Relaxed structures from a DFT study of Zr at the coincidence interface of Cu(111) with Si-terminated 3C-SiC(111)

They can include metastable forms and reference structures, such as a clean host or a free molecule. Learned potentials proposed many of the starting structures, and made any amorphous part.

A slab (C36Cu90Si36Zr, net moment 5.3 μB), relaxed in r2SCAN with the first 31 atoms held:
163
Lattice="8.8487 2.1895 0 -6.3205 6.5684 0 0 0 35.41" pbc="T T F"
Si -2.102 2.193 14.074
Si 0.854 2.906 14.081
Si 3.801 3.646 14.077
Si -4.214 4.379 14.081
Si -1.255 5.105 14.096
Si 1.691 5.828 14.074
Si -6.311 6.565 14.053
Si -3.354 7.295 14.074
Si -0.404 8.031 14.081
C 4.23 1.941 14.643
C 2.111 4.127 14.643
C 5.064 4.869 14.643
C 1.278 1.195 14.693
C 7.186 2.686 14.693
C -0.829 3.401 14.708
C -2.944 5.589 14.708
C 0.008 6.327 14.708
C 2.941 7.057 14.693
Cu -1.25 2.238 16.516
Cu -0.014 4.308 16.505
Cu -2.566 4.429 16.505
Cu -3.741 6.535 16.516
Cu 1.226 6.544 16.516
Cu -6.311 6.565 16.517
Cu -1.185 6.579 16.505
Cu 1.317 2.078 16.568
Cu 3.895 2.175 16.596
Cu 6.401 2.278 16.568
Cu 2.481 4.3 16.596
Cu 5.029 4.463 16.596
Cu 3.686 6.581 16.568
Zr 4.23 1.96 4.62
Si 0.883 2.909 6.496
Si 3.794 3.673 6.477
Si 6.72 4.349 6.49
Si -4.2 4.371 6.515
Si -1.261 5.128 6.503
Si 1.691 5.828 6.518
Si -6.314 6.568 6.506
Si -3.383 7.273 6.483
Si -0.382 8.013 6.481
C 1.268 1.208 7.125
C 4.223 1.937 7.122
C 7.178 2.669 7.129
C -0.836 3.396 7.052
C 2.114 4.138 7.139
C 5.061 4.868 7.138
C -2.943 5.585 7.13
C 0.014 6.316 7.134
C 2.958 7.051 7.109
Si 1.273 1.213 9.024
Si 4.224 1.944 9.004
Si 7.172 2.672 9.025
Si -0.835 3.401 9.003
Si 2.115 4.133 9.034
Si 5.064 4.864 9.033
Si -2.939 5.592 9.029
Si 0.009 6.319 9.031
Si 2.958 7.051 9.023
C -0.413 1.702 9.635
C 2.54 2.427 9.642
C 5.487 3.158 9.643
C -2.515 3.89 9.645
C 0.424 4.614 9.646
C -4.627 6.078 9.642
C -1.676 6.811 9.646
C 1.274 7.538 9.644
C 3.378 5.351 9.65
Si -0.413 1.703 11.538
Si 2.54 2.427 11.545
Si 5.486 3.16 11.546
Si -4.625 6.078 11.541
Si 1.272 7.538 11.541
Si -2.518 3.891 11.552
Si 0.426 4.613 11.552
Si 3.378 5.348 11.55
Si -1.674 6.811 11.551
C -2.093 2.187 12.165
C 0.851 2.908 12.167
C 3.801 3.645 12.159
C -4.208 4.38 12.167
C -1.255 5.106 12.183
C 1.688 5.838 12.165
C -6.312 6.566 12.155
C -3.363 7.289 12.166
C -0.406 8.026 12.169
Cu -0.008 1.449 18.612
Cu 2.555 1.456 18.621
Cu 5.098 1.454 18.613
Cu -1.279 3.648 18.587
Cu 1.256 3.617 18.614
Cu 3.801 3.644 18.629
Cu 6.319 3.66 18.622
Cu 0.018 5.812 18.587
Cu 2.531 5.816 18.62
Cu -5.043 5.851 18.611
Cu -2.504 5.853 18.587
Cu 5.05 5.862 18.613
Cu 1.288 8.011 18.612
Cu 1.269 0.722 20.679
Cu -2.526 2.916 20.676
Cu -0.005 2.905 20.673
Cu 2.532 2.906 20.688
Cu 5.066 2.907 20.689
Cu 7.589 2.906 20.68
Cu -3.782 5.111 20.673
Cu -1.257 5.1 20.661
Cu 1.268 5.09 20.674
Cu 3.8 5.101 20.687
Cu -2.512 7.29 20.675
Cu 0.017 7.281 20.672
Cu 2.539 7.287 20.68
Cu -1.266 2.175 22.74
Cu 1.264 2.174 22.742
Cu 3.796 2.176 22.747
Cu 6.323 2.172 22.741
Cu -2.524 4.371 22.735
Cu 0.001 4.362 22.736
Cu 2.531 4.364 22.739
Cu 5.059 4.367 22.741
Cu 1.269 6.55 22.736
Cu -3.785 6.561 22.738
Cu -1.256 6.555 22.737
Cu 3.799 6.559 22.737
Cu 2.531 8.743 22.741
Cu -0.005 1.443 24.801
Cu 2.53 1.447 24.814
Cu 5.054 1.445 24.814
Cu -1.266 3.634 24.8
Cu 1.269 3.629 24.802
Cu 3.792 3.631 24.813
Cu 6.312 3.63 24.802
Cu -5.055 5.828 24.798
Cu -2.526 5.832 24.802
Cu 0.003 5.822 24.802
Cu 2.531 5.823 24.798
Cu 5.055 5.826 24.801
Cu 1.261 8.009 24.799
Cu -0.003 2.901 26.85
Cu 7.575 2.897 26.846
Cu -3.792 5.09 26.846
Cu 1.262 5.082 26.848
Cu 2.527 7.276 26.846
Cu 1.265 0.714 26.858
Cu -2.531 2.894 26.85
Cu 2.544 2.885 26.897
Cu 5.032 2.886 26.896
Cu -1.272 5.086 26.851
Cu 3.79 5.079 26.859
Cu -2.532 7.299 26.896
Cu -0.012 7.277 26.86
Cu -1.278 2.165 28.897
Cu 1.235 2.166 28.87
Cu 6.34 2.163 28.869
Cu 0 4.348 28.9
Cu -2.528 4.363 28.899
Cu 2.513 4.379 28.87
Cu 5.064 4.377 28.872
Cu -3.811 6.525 28.868
Cu -1.255 6.523 28.872
Cu 3.786 6.54 28.897
Cu 1.258 6.551 28.898
Cu 2.529 8.734 28.896

A slab (C36Cu90Si36Zr, net moment 6.5 μB), relaxed in r2SCAN with the first 31 atoms held:
163
Lattice="8.8487 2.1895 0 -6.3205 6.5684 0 0 0 35.41" pbc="T T F"
Si -2.102 2.193 14.074
Si 0.854 2.906 14.081
Si 3.801 3.646 14.077
Si -4.214 4.379 14.081
Si -1.255 5.105 14.096
Si 1.691 5.828 14.074
Si -6.311 6.565 14.053
Si -3.354 7.295 14.074
Si -0.404 8.031 14.081
C 4.23 1.941 14.643
C 2.111 4.127 14.643
C 5.064 4.869 14.643
C 1.278 1.195 14.693
C 7.186 2.686 14.693
C -0.829 3.401 14.708
C -2.944 5.589 14.708
C 0.008 6.327 14.708
C 2.941 7.057 14.693
Cu -1.25 2.238 16.516
Cu -0.014 4.308 16.505
Cu -2.566 4.429 16.505
Cu -3.741 6.535 16.516
Cu 1.226 6.544 16.516
Cu -6.311 6.565 16.517
Cu -1.185 6.579 16.505
Cu 1.317 2.078 16.568
Cu 3.895 2.175 16.596
Cu 6.401 2.278 16.568
Cu 2.481 4.3 16.596
Cu 5.029 4.463 16.596
Cu 3.686 6.581 16.568
Si -2.098 2.188 6.506
Si 0.852 2.918 6.506
Si 3.802 3.646 6.504
Si -4.202 4.375 6.506
Si -1.254 5.105 6.501
Si 1.694 5.833 6.506
Si -6.311 6.565 6.502
Si -3.359 7.295 6.506
Si -0.413 8.023 6.505
C 1.274 1.213 7.11
C 4.224 1.943 7.119
C 7.172 2.673 7.11
C -0.834 3.403 7.114
C 2.116 4.132 7.118
C 5.066 4.862 7.119
C -2.939 5.592 7.114
C 0.009 6.321 7.114
C 2.959 7.051 7.11
Si 1.274 1.214 9.018
Si 4.224 1.943 9.024
Si 7.172 2.673 9.018
Si -0.834 3.403 9.023
Si 2.116 4.132 9.024
Si 5.066 4.863 9.025
Si -2.939 5.593 9.023
Si 0.01 6.32 9.023
Si 2.959 7.051 9.018
C -0.412 1.699 9.637
C 2.537 2.427 9.643
C 5.489 3.159 9.643
C -2.519 3.891 9.648
C 0.429 4.618 9.647
C 3.379 5.35 9.643
C -4.626 6.079 9.637
C -1.674 6.807 9.647
C 1.274 7.538 9.637
Si -0.412 1.7 11.539
Si 2.539 2.428 11.547
Si 5.488 3.161 11.547
Si 3.378 5.348 11.547
Si -4.625 6.078 11.539
Si 1.273 7.538 11.539
Si -2.52 3.892 11.553
Si 0.429 4.616 11.553
Si -1.673 6.808 11.553
C -2.092 2.188 12.164
C 0.85 2.909 12.166
C 3.802 3.646 12.157
C -4.209 4.381 12.167
C -1.254 5.106 12.182
C 1.69 5.839 12.164
C -6.311 6.565 12.155
C -3.362 7.289 12.164
C -0.405 8.026 12.167
Cu -0.009 1.449 18.613
Cu 2.554 1.456 18.621
Cu 5.097 1.454 18.614
Cu -1.28 3.649 18.587
Cu 1.256 3.617 18.614
Cu 3.8 3.643 18.631
Cu 6.319 3.659 18.621
Cu 0.017 5.812 18.587
Cu 2.528 5.813 18.618
Cu -5.046 5.853 18.609
Cu -2.505 5.853 18.588
Cu 5.053 5.864 18.61
Cu 1.285 8.011 18.615
Cu 1.267 0.725 20.681
Cu -2.526 2.917 20.676
Cu -0.006 2.907 20.672
Cu 2.531 2.909 20.688
Cu 5.065 2.907 20.691
Cu 7.587 2.907 20.683
Cu -3.79 5.117 20.667
Cu -1.258 5.102 20.662
Cu 1.265 5.092 20.674
Cu 3.804 5.105 20.681
Cu -2.513 7.291 20.678
Cu 0.014 7.284 20.676
Cu 2.535 7.282 20.674
Cu -1.266 2.178 22.742
Cu 1.258 2.178 22.744
Cu 3.793 2.177 22.749
Cu 6.323 2.174 22.748
Cu -2.537 4.377 22.721
Cu -0.004 4.363 22.738
Cu 2.539 4.371 22.727
Cu 5.064 4.368 22.744
Cu 1.263 6.546 22.742
Cu -3.792 6.564 22.742
Cu -1.261 6.554 22.744
Cu 3.796 6.559 22.738
Cu 2.527 8.732 22.729
Cu -0.007 1.425 24.798
Cu 5.054 1.447 24.814
Cu 2.515 1.458 24.821
Cu -1.288 3.648 24.797
Cu 1.279 3.646 24.798
Cu 3.804 3.642 24.803
Cu 6.33 3.638 24.82
Cu -5.057 5.823 24.801
Cu -2.541 5.838 24.803
Cu -0.005 5.811 24.821
Cu 2.531 5.83 24.801
Cu 5.049 5.83 24.8
Cu 1.259 7.997 24.804
Cu 1.33 0.66 26.884
Cu 7.548 2.822 26.883
Cu -2.62 2.868 26.884
Cu 2.606 2.919 26.886
Cu 5.072 2.893 26.88
Cu -3.784 5.063 26.868
Cu 3.754 5.098 26.87
Cu -1.325 5.159 26.884
Cu 1.272 5.182 26.886
Cu -2.537 7.308 26.878
Cu -0.026 7.267 26.878
Cu 2.546 7.308 26.868
Zr -0.009 2.904 27.124
Cu -0.003 0.022 28.918
Cu 3.798 2.165 28.946
Cu 6.301 2.168 28.944
Cu -2.502 4.341 28.921
Cu 2.491 4.347 28.922
Cu 5.023 4.355 28.931
Cu -3.778 6.532 28.928
Cu -1.269 6.566 28.943
Cu 1.268 6.583 28.929
Cu 3.788 6.553 28.908
Cu -1.318 2.149 29.249
Cu 1.303 2.144 29.245
Cu 0 4.419 29.244
